Relaxed crystal structures

GaAlSbAs (R3m), relaxed in HSE06+D3:
{"group": "R3m", "cell": {"a": 4.134, "c": 20.3}, "sites": [["Ga", "3a", 0, 0, 0], ["Al", "3a", 0, 0, 0.49], ["Sb", "3a", 0, 0, 0.8712], ["As", "3a", 0, 0, 0.3702]]}
